Relaxed structures from a DFT study of interstitial H at the C core of the basal 90° Shockley partial in SiC (P63mc)

They can include metastable forms and reference structures, such as a clean host or a free molecule. Learned potentials proposed many of the starting structures, and made any amorphous part.

The defect in the dipole's cell (C448HSi448, charge +1), relaxed in r2SCAN:
897
Lattice="19.5304 -20.1947 -1.4829 17.7455 20.1947 1.5496 0 0 12.3107" pbc="T T T"
C 7.013 -2.977 -0.082
Si 5.332 -2.253 -0.103
C 19.103 -17.969 -0.036
Si 20.899 -17.344 -0.036
C 20.982 -15.45 -0.012
C 15.688 -15.424 -0.015
Si 17.461 -14.802 -0.009
Si 22.773 -14.825 -0.005
C 17.498 -12.908 0.013
C 22.813 -12.92 0.022
Si 15.735 -12.278 0.015
Si 21.039 -12.286 0.021
Si 26.384 -12.309 0.045
C 10.427 -10.415 0.025
C 15.735 -10.397 0.035
C 21.051 -10.391 0.041
Si 13.962 -9.782 0.035
Si 19.271 -9.762 0.042
Si 24.617 -9.745 0.05
C 8.646 -7.951 0.007
Si 10.418 -7.36 0.04
C 31.812 -5.315 0.027
Si 6.934 -4.852 -0.031
Si 28.179 -4.572 0.036
C 33.736 -2.81 -0.009
C 28.169 -2.599 0.001
Si 31.968 -2.148 -0.024
C 26.397 -10.393 0.052
C 13.941 -7.902 0.054
C 19.25 -7.864 0.063
C 24.615 -7.829 0.066
C 29.972 -7.821 0.051
Si 15.697 -7.265 0.063
Si 21.022 -7.232 0.068
Si 26.398 -7.174 0.067
C 10.411 -5.509 0.065
C 15.647 -5.379 0.089
C 20.969 -5.339 0.09
C 26.383 -5.254 0.081
Si 12.138 -4.83 0.089
Si 17.399 -4.738 0.094
Si 22.739 -4.693 0.097
C 12.085 -2.939 0.139
C 17.289 -2.844 0.119
C 22.621 -2.799 0.127
Si 15.502 -2.256 0.131
Si 20.797 -2.189 0.122
Si 26.225 -2.074 0.133
C 20.577 -0.305 0.141
Si 18.777 0.321 0.132
Si 10.32 -2.413 0.159
C 15.297 -0.359 0.164
Si 24.048 0.37 0.197
C 25.841 -0.219 0.302
Si 13.501 0.098 0.264
C 9.899 -0.573 0.454
C 8.312 -0.555 1.101
C 29.621 -0.193 1.302
C 4.438 -2.874 1.448
Si 7.889 -2.391 1.444
Si 2.713 -2.213 1.45
C 2.932 -0.317 1.41
Si 4.757 0.294 1.365
Si 31.411 0.387 1.424
C 4.937 2.185 1.428
Si 6.772 2.772 1.438
Si 18.244 -17.333 1.505
C 23.655 -15.47 1.53
C 18.327 -15.441 1.526
Si 14.831 -14.777 1.528
Si 20.108 -14.812 1.531
Si 7.765 -7.351 1.54
C 7.779 -5.493 1.523
C 30.999 -2.757 1.529
Si 34.67 -2.184 1.524
Si 29.209 -2.049 1.5
C 34.88 -0.291 1.487
Si 36.683 0.334 1.499
C 31.585 2.275 1.497
Si 33.359 2.882 1.51
Si 28.165 3.021 1.525
C 6.817 4.679 1.493
C 28.177 4.869 1.541
Si 29.947 5.451 1.539
Si 10.427 10.444 1.543
C 15.799 12.311 1.529
C 21.099 12.284 1.534
Si 17.584 12.933 1.527
Si 22.87 12.887 1.536
Si 12.241 12.979 1.528
C 17.644 14.825 1.505
C 22.908 14.765 1.512
Si 14.099 15.488 1.502
Si 19.435 15.453 1.5
C 19.555 17.35 1.469
Si 17.811 17.997 1.469
C 14.855 -12.894 1.55
C 20.15 -12.913 1.555
C 25.486 -12.942 1.576
Si 13.09 -12.273 1.552
Si 18.381 -12.284 1.556
Si 23.709 -12.292 1.567
C 13.087 -10.406 1.57
C 18.388 -10.395 1.577
C 23.724 -10.388 1.584
Si 11.312 -9.809 1.567
Si 16.613 -9.768 1.578
Si 21.941 -9.754 1.584
Si 27.289 -9.742 1.594
C 11.301 -7.946 1.579
C 16.588 -7.877 1.599
C 21.927 -7.85 1.604
C 27.295 -7.816 1.602
Si 13.053 -7.304 1.596
Si 18.353 -7.247 1.606
Si 23.706 -7.208 1.608
Si 29.078 -7.166 1.589
C 13.019 -5.428 1.625
C 18.297 -5.358 1.63
C 23.665 -5.309 1.629
C 29.092 -5.233 1.577
Si 9.541 -4.92 1.605
Si 14.756 -4.766 1.635
Si 20.057 -4.717 1.634
Si 30.924 -4.657 1.563
Si 25.445 -4.644 1.632
C 10.496 2.083 1.65
C 15.927 2.194 1.641
C 21.247 2.229 1.647
C 26.429 2.39 1.639
Si 17.702 2.837 1.638
Si 22.987 2.877 1.646
C 12.228 4.676 1.603
C 17.609 4.723 1.61
C 22.918 4.761 1.611
Si 8.618 5.295 1.562
Si 14.016 5.332 1.605
Si 19.378 5.366 1.607
Si 24.662 5.432 1.597
C 8.633 7.224 1.554
C 13.988 7.237 1.576
C 19.335 7.257 1.583
C 24.64 7.301 1.578
C 29.952 7.32 1.56
Si 12.202 7.873 1.57
Si 17.556 7.88 1.578
Si 22.867 7.895 1.58
Si 28.178 7.921 1.563
C 12.205 9.782 1.55
C 17.548 9.77 1.556
C 22.855 9.767 1.563
Si 15.775 10.41 1.55
Si 21.088 10.398 1.556
Si 26.396 10.379 1.567
C 9.559 -3.086 1.67
C 14.658 -2.869 1.668
C 19.937 -2.822 1.659
C 25.351 -2.744 1.669
Si 12.871 -2.298 1.698
Si 18.134 -2.208 1.662
Si 23.488 -2.156 1.67
C 17.929 -0.319 1.675
C 23.219 -0.278 1.722
Si 16.129 0.302 1.702
Si 21.421 0.338 1.684
Si 12.258 2.785 1.685
C 12.584 -0.395 1.79
Si 10.693 0.182 1.9
Si 26.623 0.545 1.884
Si 7.487 0.209 2.75
Si 28.833 0.549 2.806
C 5.621 -0.358 2.875
C 19.103 -17.969 3.041
Si 20.899 -17.345 3.041
Si 6.933 -4.853 3.047
C 7.012 -2.978 2.995
Si 5.332 -2.253 2.975
C 32.237 -0.262 2.976
Si 2.072 0.322 2.958
Si 34.036 0.35 3.021
C 7.68 2.107 2.968
C 2.24 2.214 2.98
C 34.205 2.24 3.047
C 29.007 2.395 3.042
Si 4.052 2.828 2.976
Si 30.766 2.944 3.044
Si 5.925 5.337 3.034
C 14.976 14.843 3.044
C 20.289 14.808 3.044
Si 22.069 15.423 3.041
Si 16.778 15.467 3.04
C 16.896 17.364 3.013
C 20.982 -15.45 3.066
C 15.688 -15.424 3.063
Si 17.461 -14.802 3.068
Si 22.773 -14.825 3.073
C 17.498 -12.908 3.091
C 22.813 -12.92 3.1
Si 15.735 -12.278 3.093
Si 21.039 -12.286 3.098
Si 26.385 -12.309 3.123
C 10.427 -10.416 3.103
C 15.735 -10.397 3.112
C 21.051 -10.391 3.118
C 26.397 -10.393 3.129
Si 13.962 -9.782 3.113
Si 19.271 -9.762 3.12
Si 24.617 -9.745 3.127
C 8.646 -7.951 3.085
C 13.941 -7.902 3.132
C 19.25 -7.865 3.141
C 24.615 -7.829 3.143
C 29.972 -7.821 3.129
Si 10.418 -7.36 3.118
Si 15.697 -7.265 3.142
Si 21.023 -7.232 3.146
Si 26.398 -7.174 3.144
C 10.411 -5.509 3.143
C 31.812 -5.314 3.104
Si 28.179 -4.572 3.114
C 33.736 -2.81 3.069
C 28.169 -2.599 3.079
Si 31.968 -2.148 3.054
Si 9.529 2.697 3.145
C 9.523 4.63 3.117
C 14.931 4.709 3.146
C 25.543 4.832 3.137
C 30.811 4.817 3.072
Si 11.312 5.307 3.137
Si 16.708 5.355 3.145
Si 22.029 5.382 3.146
Si 27.299 5.466 3.091
C 11.307 7.225 3.109
C 16.668 7.251 3.12
C 21.993 7.268 3.122
C 27.293 7.327 3.101
Si 9.526 7.873 3.094
Si 14.883 7.875 3.113
Si 20.218 7.884 3.119
Si 25.518 7.912 3.113
C 9.535 9.793 3.082
C 14.88 9.773 3.092
C 20.205 9.767 3.098
C 25.509 9.774 3.107
Si 13.104 10.422 3.086
Si 18.437 10.405 3.091
Si 23.736 10.386 3.099
C 13.126 12.331 3.069
C 18.457 12.3 3.069
C 23.738 12.26 3.08
Si 14.919 12.948 3.065
Si 20.233 12.919 3.068
C 15.646 -5.379 3.169
C 20.969 -5.339 3.168
C 26.383 -5.254 3.159
Si 12.138 -4.83 3.17
Si 17.395 -4.733 3.173
Si 22.739 -4.693 3.175
C 12.082 -2.942 3.223
C 17.28 -2.838 3.197
C 22.621 -2.799 3.205
Si 10.319 -2.413 3.239
Si 15.488 -2.227 3.211
Si 20.797 -2.188 3.201
Si 26.225 -2.074 3.211
C 15.259 -0.337 3.237
C 20.578 -0.304 3.22
Si 18.777 0.321 3.213
C 13.238 2.169 3.198
C 18.6 2.213 3.182
C 23.865 2.26 3.192
Si 15.016 2.821 3.182
Si 20.356 2.852 3.18
Si 25.569 2.971 3.176
C 20.272 4.737 3.151
Si 13.435 0.276 3.298
Si 24.048 0.37 3.275
C 25.841 -0.219 3.38
C 9.901 -0.575 3.533
C 8.312 -0.557 4.178
C 29.621 -0.193 4.38
Si 4.757 0.294 4.442
C 4.438 -2.874 4.526
Si 7.889 -2.391 4.522
Si 2.713 -2.213 4.528
C 2.932 -0.317 4.488
Si 31.411 0.387 4.502
C 4.936 2.185 4.506
Si 6.77 2.772 4.516
C 19.555 17.35 4.546
Si 17.811 17.997 4.546
C 18.008 19.892 4.519
Si 18.244 -17.333 4.583
C 23.654 -15.469 4.608
C 18.327 -15.441 4.604
Si 14.831 -14.777 4.605
Si 20.108 -14.812 4.609
C 14.855 -12.894 4.628
C 20.15 -12.913 4.633
Si 13.09 -12.273 4.63
Si 18.381 -12.284 4.634
Si 23.709 -12.292 4.644
C 13.087 -10.406 4.647
Si 11.312 -9.808 4.645
Si 7.765 -7.351 4.617
C 7.779 -5.494 4.601
Si 30.924 -4.657 4.64
C 30.999 -2.757 4.606
Si 34.67 -2.184 4.601
Si 29.209 -2.049 4.577
C 34.88 -0.291 4.565
Si 36.683 0.334 4.576
C 31.585 2.275 4.575
Si 33.359 2.882 4.588
Si 28.165 3.021 4.603
C 6.816 4.679 4.571
C 28.177 4.869 4.619
Si 8.619 5.294 4.638
Si 29.947 5.451 4.617
C 8.633 7.223 4.631
C 29.952 7.32 4.637
Si 12.202 7.872 4.646
Si 28.178 7.921 4.641
C 12.205 9.782 4.627
C 17.549 9.771 4.634
C 22.854 9.767 4.641
Si 10.428 10.444 4.62
Si 15.775 10.41 4.627
Si 21.088 10.398 4.634
Si 26.395 10.379 4.645
C 15.799 12.311 4.607
C 21.099 12.284 4.611
Si 17.584 12.933 4.604
Si 22.87 12.887 4.613
Si 12.241 12.979 4.605
C 17.644 14.825 4.582
C 22.908 14.765 4.589
Si 14.099 15.488 4.58
Si 19.435 15.453 4.578
C 25.486 -12.942 4.654
C 18.388 -10.395 4.654
C 23.724 -10.387 4.661
Si 16.613 -9.767 4.656
Si 21.941 -9.754 4.662
Si 27.288 -9.742 4.672
C 11.301 -7.945 4.657
C 16.588 -7.877 4.677
C 21.928 -7.85 4.681
C 27.295 -7.815 4.679
Si 13.054 -7.303 4.674
Si 18.353 -7.246 4.683
Si 23.706 -7.208 4.686
Si 29.078 -7.166 4.667
C 13.02 -5.427 4.703
C 18.296 -5.356 4.706
C 23.665 -5.309 4.707
C 29.092 -5.233 4.654
Si 9.54 -4.919 4.683
Si 14.753 -4.758 4.712
Si 20.055 -4.715 4.712
Si 25.445 -4.643 4.709
C 9.557 -3.087 4.749
C 14.653 -2.862 4.744
C 19.935 -2.821 4.736
C 25.351 -2.744 4.747
Si 18.13 -2.204 4.738
Si 23.488 -2.156 4.748
C 10.506 2.086 4.726
C 15.934 2.201 4.724
C 21.246 2.229 4.724
C 26.429 2.39 4.717
Si 12.296 2.774 4.728
Si 17.7 2.838 4.718
Si 22.986 2.877 4.724
C 12.233 4.675 4.68
C 17.611 4.726 4.688
C 22.918 4.761 4.689
Si 14.018 5.336 4.68
Si 19.378 5.366 4.685
Si 24.662 5.432 4.674
C 13.989 7.241 4.655
C 19.337 7.258 4.661
C 24.64 7.301 4.656
Si 17.558 7.882 4.656
Si 22.867 7.895 4.657
Si 12.87 -2.265 4.769
C 17.921 -0.317 4.751
C 23.219 -0.278 4.8
Si 16.112 0.308 4.767
Si 21.421 0.338 4.762
C 12.578 -0.378 4.852
Si 10.702 0.186 4.975
Si 26.623 0.545 4.961
Si 7.49 0.209 5.827
Si 28.833 0.549 5.884
C 5.621 -0.358 5.952
Si 2.072 0.322 6.035
C 7.682 2.108 6.045
C 19.103 -17.969 6.119
Si 20.899 -17.344 6.119
C 20.982 -15.45 6.144
C 15.688 -15.424 6.14
Si 17.461 -14.802 6.146
Si 6.933 -4.852 6.125
C 7.012 -2.977 6.073
C 33.736 -2.81 6.147
Si 5.332 -2.253 6.052
Si 31.968 -2.148 6.131
C 32.237 -0.262 6.054
Si 34.036 0.35 6.098
C 2.24 2.214 6.058
C 34.205 2.24 6.125
C 29.007 2.395 6.12
Si 4.051 2.828 6.053
Si 30.766 2.944 6.122
C 30.811 4.817 6.15
Si 5.924 5.337 6.11
C 13.126 12.332 6.146
C 18.457 12.3 6.147
Si 14.92 12.948 6.142
Si 20.233 12.919 6.146
C 14.976 14.843 6.122
C 20.289 14.808 6.122
Si 22.069 15.423 6.119
Si 16.778 15.467 6.117
C 16.896 17.364 6.091
Si 22.773 -14.825 6.151
C 17.498 -12.908 6.169
C 22.813 -12.92 6.177
Si 15.735 -12.278 6.17
Si 21.039 -12.286 6.176
Si 26.384 -12.308 6.2
C 10.427 -10.415 6.181
C 15.735 -10.397 6.19
C 21.051 -10.39 6.196
C 26.397 -10.392 6.207
Si 13.962 -9.782 6.19
Si 19.271 -9.761 6.197
Si 24.617 -9.745 6.205
C 8.647 -7.951 6.162
C 13.941 -7.902 6.21
C 19.25 -7.864 6.218
C 24.615 -7.828 6.221
C 29.972 -7.82 6.206
Si 10.419 -7.358 6.195
Si 15.697 -7.263 6.219
Si 21.022 -7.231 6.223
Si 26.398 -7.174 6.222
C 10.412 -5.507 6.22
C 15.645 -5.377 6.245
C 20.968 -5.339 6.245
C 26.383 -5.254 6.237
C 31.812 -5.314 6.182
Si 12.139 -4.822 6.245
Si 17.394 -4.731 6.249
Si 28.179 -4.572 6.192
C 28.169 -2.599 6.157
Si 9.536 2.698 6.213
C 9.524 4.631 6.194
C 14.933 4.712 6.224
C 20.273 4.738 6.229
C 25.543 4.832 6.214
Si 11.314 5.306 6.205
Si 16.709 5.357 6.221
Si 22.03 5.383 6.223
Si 27.299 5.467 6.169
C 11.308 7.226 6.185
C 16.669 7.253 6.198
C 21.993 7.268 6.2
C 27.293 7.327 6.178
Si 9.526 7.873 6.17
Si 14.884 7.878 6.19
Si 20.219 7.885 6.196
Si 25.518 7.913 6.191
C 9.535 9.793 6.16
C 14.88 9.775 6.17
C 20.206 9.768 6.176
C 25.509 9.774 6.185
Si 13.104 10.423 6.162
Si 18.437 10.405 6.169
Si 23.736 10.386 6.177
C 23.738 12.26 6.158
Si 22.738 -4.692 6.252
C 12.085 -2.934 6.295
C 17.278 -2.836 6.274
C 22.621 -2.799 6.282
Si 10.321 -2.409 6.315
Si 15.485 -2.222 6.285
Si 20.795 -2.188 6.277
Si 26.226 -2.074 6.288
C 15.255 -0.334 6.313
C 20.576 -0.304 6.297
Si 18.773 0.322 6.287
C 13.244 2.172 6.276
C 18.602 2.215 6.261
C 23.865 2.261 6.269
Si 15.019 2.822 6.258
Si 20.357 2.852 6.258
Si 25.569 2.971 6.253
Si 13.43 0.279 6.362
Si 24.048 0.37 6.352
C 25.841 -0.219 6.457
C 9.899 -0.573 6.61
C 8.312 -0.556 7.257
C 29.621 -0.193 7.458
Si 4.758 0.294 7.52
C 4.438 -2.874 7.604
Si 7.889 -2.39 7.599
Si 2.713 -2.213 7.605
C 2.933 -0.317 7.566
C 34.88 -0.291 7.642
Si 31.411 0.387 7.579
C 4.937 2.186 7.584
Si 6.771 2.772 7.591
C 6.816 4.68 7.647
C 19.555 17.35 7.624
Si 17.811 17.997 7.624
C 18.008 19.892 7.597
Si 18.244 -17.332 7.661
C 23.655 -15.469 7.685
C 18.327 -15.441 7.682
Si 14.831 -14.777 7.683
Si 20.108 -14.812 7.686
C 14.855 -12.894 7.705
C 20.15 -12.913 7.71
C 25.486 -12.942 7.731
Si 13.09 -12.273 7.707
Si 18.381 -12.284 7.711
Si 23.709 -12.292 7.722
C 13.086 -10.406 7.725
C 18.388 -10.394 7.732
C 23.724 -10.387 7.739
Si 11.312 -9.808 7.723
Si 16.613 -9.767 7.733
Si 21.941 -9.754 7.739
Si 27.287 -9.74 7.749
C 11.301 -7.945 7.734
Si 7.766 -7.35 7.695
Si 29.078 -7.166 7.745
C 7.779 -5.493 7.678
C 29.092 -5.233 7.732
Si 30.924 -4.657 7.718
C 30.999 -2.757 7.684
Si 34.67 -2.184 7.679
Si 29.209 -2.049 7.655
Si 36.683 0.334 7.654
C 31.585 2.275 7.653
Si 33.359 2.882 7.666
Si 28.165 3.021 7.681
C 28.177 4.869 7.696
Si 8.617 5.297 7.711
Si 29.947 5.451 7.694
C 8.633 7.226 7.708
C 13.989 7.244 7.733
C 19.337 7.258 7.739
C 24.641 7.302 7.734
C 29.952 7.32 7.715
Si 12.202 7.877 7.719
Si 17.558 7.883 7.733
Si 22.867 7.895 7.735
Si 28.178 7.921 7.719
C 12.205 9.785 7.704
C 17.549 9.772 7.712
C 22.854 9.767 7.719
Si 10.427 10.446 7.697
Si 15.776 10.411 7.705
Si 21.087 10.398 7.712
Si 26.396 10.38 7.722
C 15.799 12.312 7.684
C 21.099 12.284 7.689
Si 17.584 12.933 7.682
Si 22.87 12.887 7.691
Si 12.241 12.979 7.683
C 17.644 14.826 7.66
C 22.908 14.765 7.667
Si 14.099 15.488 7.657
Si 19.435 15.453 7.656
C 16.588 -7.876 7.754
C 21.928 -7.85 7.759
C 27.295 -7.814 7.757
Si 13.053 -7.302 7.751
Si 18.352 -7.245 7.76
Si 23.706 -7.208 7.763
C 13.02 -5.425 7.779
C 18.296 -5.356 7.783
C 23.665 -5.309 7.784
Si 9.541 -4.918 7.76
Si 14.753 -4.757 7.788
Si 20.055 -4.715 7.789
Si 25.445 -4.643 7.787
C 9.559 -3.085 7.826
C 14.653 -2.861 7.821
C 19.935 -2.821 7.813
C 25.351 -2.744 7.825
Si 12.871 -2.262 7.842
Si 18.129 -2.204 7.813
Si 23.488 -2.156 7.825
C 17.92 -0.317 7.828
Si 16.111 0.308 7.838
Si 21.421 0.338 7.839
C 10.506 2.089 7.802
C 15.935 2.202 7.803
C 21.247 2.229 7.802
C 26.429 2.39 7.794
Si 12.295 2.779 7.788
Si 17.702 2.839 7.794
Si 22.987 2.878 7.801
C 12.232 4.68 7.755
C 17.612 4.726 7.766
C 22.918 4.761 7.766
Si 14.018 5.34 7.753
Si 19.379 5.367 7.762
Si 24.662 5.432 7.752
C 12.579 -0.373 7.933
C 23.219 -0.278 7.877
Si 10.704 0.189 8.048
Si 26.623 0.545 8.039
Si 7.491 0.209 8.903
C 5.623 -0.358 9.03
Si 28.833 0.549 8.961
Si 5.333 -2.253 9.13
C 32.237 -0.262 9.132
Si 2.073 0.322 9.113
C 7.682 2.109 9.121
C 2.241 2.214 9.136
Si 4.052 2.829 9.131
C 19.103 -17.969 9.197
Si 20.899 -17.344 9.197
C 20.982 -15.45 9.221
C 15.688 -15.424 9.218
Si 17.461 -14.802 9.224
Si 22.773 -14.825 9.228
C 17.498 -12.908 9.246
Si 15.735 -12.278 9.248
C 8.647 -7.951 9.24
Si 6.934 -4.852 9.202
C 7.013 -2.977 9.151
C 33.736 -2.81 9.224
C 28.169 -2.599 9.234
Si 31.968 -2.148 9.209
Si 34.036 0.35 9.176
C 34.205 2.24 9.202
C 29.007 2.395 9.198
Si 30.766 2.944 9.199
C 30.811 4.817 9.227
Si 5.925 5.337 9.188
Si 27.299 5.467 9.246
Si 9.523 7.879 9.247
C 9.534 9.796 9.237
C 14.881 9.776 9.247
Si 13.104 10.423 9.241
Si 18.437 10.405 9.247
C 13.126 12.332 9.224
C 18.456 12.3 9.225
C 23.738 12.26 9.235
Si 14.919 12.948 9.22
Si 20.233 12.919 9.224
C 14.976 14.843 9.2
C 20.289 14.808 9.2
Si 22.069 15.423 9.197
Si 16.778 15.467 9.195
C 16.896 17.364 9.169
C 22.813 -12.92 9.255
Si 21.039 -12.286 9.254
Si 26.384 -12.308 9.278
C 10.427 -10.415 9.258
C 15.735 -10.397 9.267
C 21.051 -10.39 9.274
C 26.397 -10.392 9.284
Si 13.962 -9.782 9.268
Si 19.271 -9.761 9.275
Si 24.617 -9.745 9.283
C 13.941 -7.901 9.287
C 19.25 -7.864 9.295
C 24.615 -7.828 9.299
C 29.972 -7.821 9.284
Si 10.419 -7.359 9.273
Si 15.697 -7.264 9.296
Si 21.022 -7.232 9.301
Si 26.398 -7.174 9.3
C 10.412 -5.507 9.298
C 15.646 -5.378 9.321
C 20.969 -5.339 9.323
C 26.383 -5.254 9.314
C 31.812 -5.314 9.26
Si 12.139 -4.825 9.321
Si 17.395 -4.732 9.326
Si 22.739 -4.693 9.33
Si 28.179 -4.572 9.269
C 18.604 2.213 9.337
C 23.865 2.26 9.347
Si 9.527 2.704 9.28
Si 15.023 2.827 9.329
Si 20.359 2.852 9.335
Si 25.569 2.971 9.331
C 9.522 4.636 9.269
C 14.933 4.714 9.301
C 20.273 4.737 9.307
C 25.543 4.832 9.292
Si 11.303 5.331 9.265
Si 16.711 5.358 9.297
Si 22.03 5.383 9.301
C 11.305 7.238 9.259
C 16.669 7.253 9.275
C 21.993 7.268 9.278
C 27.293 7.327 9.256
Si 14.885 7.88 9.267
Si 20.218 7.885 9.274
Si 25.518 7.913 9.269
C 20.205 9.768 9.254
C 25.509 9.774 9.262
Si 23.736 10.386 9.255
C 12.085 -2.934 9.37
C 17.279 -2.837 9.351
C 22.621 -2.799 9.36
Si 10.321 -2.41 9.391
Si 15.486 -2.226 9.359
Si 20.796 -2.188 9.354
Si 26.225 -2.074 9.366
C 15.256 -0.335 9.389
C 20.577 -0.304 9.374
Si 13.435 0.28 9.438
Si 18.776 0.321 9.362
Si 24.048 0.37 9.43
C 13.24 2.185 9.357
C 25.841 -0.219 9.535
C 9.906 -0.571 9.685
C 8.314 -0.554 10.335
C 29.621 -0.193 10.535
C 2.933 -0.317 10.643
Si 4.758 0.295 10.597
Si 18.244 -17.332 10.738
C 4.438 -2.874 10.681
Si 7.89 -2.391 10.677
Si 2.713 -2.213 10.683
Si 29.209 -2.049 10.733
C 34.88 -0.29 10.72
Si 36.683 0.334 10.732
Si 31.411 0.387 10.657
C 4.938 2.186 10.661
C 31.585 2.275 10.73
Si 6.772 2.773 10.67
Si 33.359 2.882 10.744
C 6.817 4.68 10.726
C 17.644 14.826 10.738
C 22.908 14.765 10.745
Si 14.099 15.488 10.735
Si 19.435 15.453 10.733
C 19.555 17.35 10.702
Si 17.811 17.997 10.702
C 18.008 19.892 10.675
C 23.655 -15.469 10.763
C 18.327 -15.441 10.759
Si 14.831 -14.777 10.761
Si 20.108 -14.812 10.764
C 14.855 -12.894 10.783
C 20.15 -12.913 10.788
C 25.486 -12.942 10.809
Si 13.09 -12.273 10.785
Si 18.381 -12.284 10.789
Si 23.709 -12.292 10.8
C 13.087 -10.406 10.802
C 18.388 -10.394 10.809
C 23.724 -10.387 10.817
Si 11.312 -9.808 10.8
Si 16.613 -9.768 10.811
Si 21.941 -9.754 10.817
Si 27.288 -9.741 10.827
C 11.301 -7.945 10.812
C 16.588 -7.877 10.831
C 21.927 -7.85 10.836
C 27.295 -7.815 10.835
Si 7.765 -7.351 10.772
Si 13.053 -7.303 10.828
Si 18.353 -7.247 10.837
Si 23.706 -7.208 10.841
Si 29.078 -7.166 10.823
C 7.779 -5.493 10.756
C 29.092 -5.233 10.81
Si 9.541 -4.919 10.837
Si 30.924 -4.657 10.796
C 30.999 -2.757 10.762
Si 34.67 -2.184 10.757
Si 12.243 2.887 10.778
Si 28.165 3.021 10.758
C 12.225 4.729 10.824
C 17.61 4.723 10.843
C 22.918 4.761 10.844
C 28.177 4.869 10.774
Si 8.618 5.298 10.79
Si 14.026 5.35 10.829
Si 19.379 5.366 10.841
Si 24.662 5.432 10.83
Si 29.947 5.451 10.772
C 8.634 7.226 10.786
C 13.991 7.247 10.81
C 19.336 7.257 10.817
C 24.64 7.302 10.811
C 29.952 7.32 10.793
Si 12.201 7.875 10.801
Si 17.557 7.881 10.811
Si 22.867 7.895 10.813
Si 28.178 7.921 10.796
C 12.205 9.783 10.783
C 17.548 9.77 10.79
C 22.855 9.767 10.796
Si 10.427 10.446 10.776
Si 15.776 10.411 10.783
Si 21.088 10.398 10.789
Si 26.396 10.38 10.8
C 15.799 12.311 10.762
C 21.099 12.284 10.767
Si 17.584 12.933 10.76
Si 22.87 12.888 10.769
Si 12.241 12.979 10.761
C 13.02 -5.426 10.856
C 18.297 -5.358 10.86
C 23.665 -5.309 10.862
Si 14.755 -4.763 10.864
Si 20.057 -4.717 10.866
Si 25.445 -4.643 10.865
C 9.559 -3.086 10.902
C 14.658 -2.866 10.899
C 19.937 -2.822 10.89
C 25.351 -2.744 10.902
Si 12.873 -2.284 10.918
Si 18.133 -2.208 10.89
Si 23.488 -2.156 10.903
C 17.925 -0.32 10.905
Si 16.124 0.298 10.906
Si 21.421 0.338 10.916
C 10.51 2.104 10.877
C 15.94 2.19 10.871
C 21.247 2.229 10.88
C 26.429 2.39 10.872
Si 17.71 2.837 10.87
Si 22.987 2.877 10.879
C 12.597 -0.378 11.025
C 23.219 -0.278 10.955
Si 10.69 0.183 11.133
Si 26.623 0.545 11.117
H 12.66 1.453 11.858
Si 7.488 0.209 11.982
Si 28.833 0.549 12.039
C 5.621 -0.358 12.108
C 32.237 -0.262 12.209
Si 2.072 0.322 12.191
C 7.684 2.109 12.199
C 2.241 2.214 12.213
Si 4.052 2.829 12.208
C 16.896 17.364 12.246
Si 34.036 0.35 12.254
C 34.205 2.24 12.28
C 29.007 2.395 12.275
Si 30.766 2.944 12.277
C 9.523 4.634 12.35
C 30.811 4.817 12.305
Si 5.925 5.337 12.266
Si 27.299 5.467 12.324
C 11.306 7.23 12.344
C 27.293 7.327 12.334
Si 9.524 7.876 12.327
Si 14.883 7.879 12.348
Si 25.518 7.913 12.346
C 9.535 9.794 12.315
C 14.88 9.774 12.326
C 20.205 9.767 12.331
C 25.509 9.774 12.34
Si 13.104 10.422 12.319
Si 18.437 10.405 12.325
Si 23.736 10.386 12.332
C 13.126 12.331 12.302
C 18.457 12.3 12.303
C 23.738 12.26 12.313
Si 14.919 12.948 12.298
Si 20.233 12.919 12.301
C 14.976 14.843 12.277
C 20.289 14.808 12.277
Si 22.069 15.423 12.274
Si 16.778 15.467 12.273
C 13.213 2.208 12.445
C 18.603 2.213 12.416
C 23.865 2.26 12.425
Si 9.53 2.706 12.371
Si 15.05 2.806 12.391
Si 20.359 2.851 12.414
Si 25.569 2.971 12.409
C 14.92 4.691 12.377
C 20.272 4.737 12.384
C 25.543 4.832 12.37
Si 11.305 5.319 12.372
Si 16.707 5.35 12.377
Si 22.03 5.382 12.379
C 16.665 7.247 12.353
C 21.993 7.268 12.355
Si 20.218 7.884 12.352
C 18.008 19.892 13.753
